Relaxed structures from a DFT study of the gas-phase protolysis TaF5 + CH3CH(CH3)OH → Ta(CH3CH(CH3)O)F4 + HF

They can include metastable forms and fragments. Learned potentials proposed many of the starting structures.

A free molecule (3 C, 4 F, 7 H, 1 O and 1 Ta atoms, singlet), relaxed in ωB97X-D3(BJ):
16
pbc="F F F"
Ta 1.864 -0.388 1.072
C -0.503 1.114 -1.337
H -1.384 1.294 -1.973
H 0.164 0.411 -1.86
H 0.024 2.069 -1.196
C -0.938 0.537 0
H -1.586 1.253 0.53
C -1.631 -0.812 -0.111
H -1.893 -1.199 0.885
H -2.557 -0.711 -0.698
H -0.977 -1.539 -0.617
O 0.224 0.393 0.844
F 1.801 -2.029 1.975
F 1.821 -1.394 -0.536
F 2.297 0.425 2.72
F 3.274 0.577 0.303

The reactants' complex (3 C, 5 F, 8 H, 1 O and 1 Ta atoms, singlet), relaxed in ωB97X-D3(BJ):
18
pbc="F F F"
Ta -0.121 -1.73 1.708
F 1.757 -1.936 1.592
F -1.828 -1.09 1.223
F 0.147 -0.142 2.708
F -0.51 -2.748 3.207
F -0.339 -3.166 0.506
C 0.11 0.584 -2.195
H 1.177 0.844 -2.306
H -0.068 -0.396 -2.662
H -0.476 1.341 -2.738
C -0.297 0.57 -0.733
H -1.348 0.269 -0.631
C -0.05 1.877 -0.001
H -0.649 2.678 -0.46
H -0.33 1.791 1.058
H 1.012 2.168 -0.064
O 0.427 -0.512 -0.061
H 1.384 -0.402 -0.151
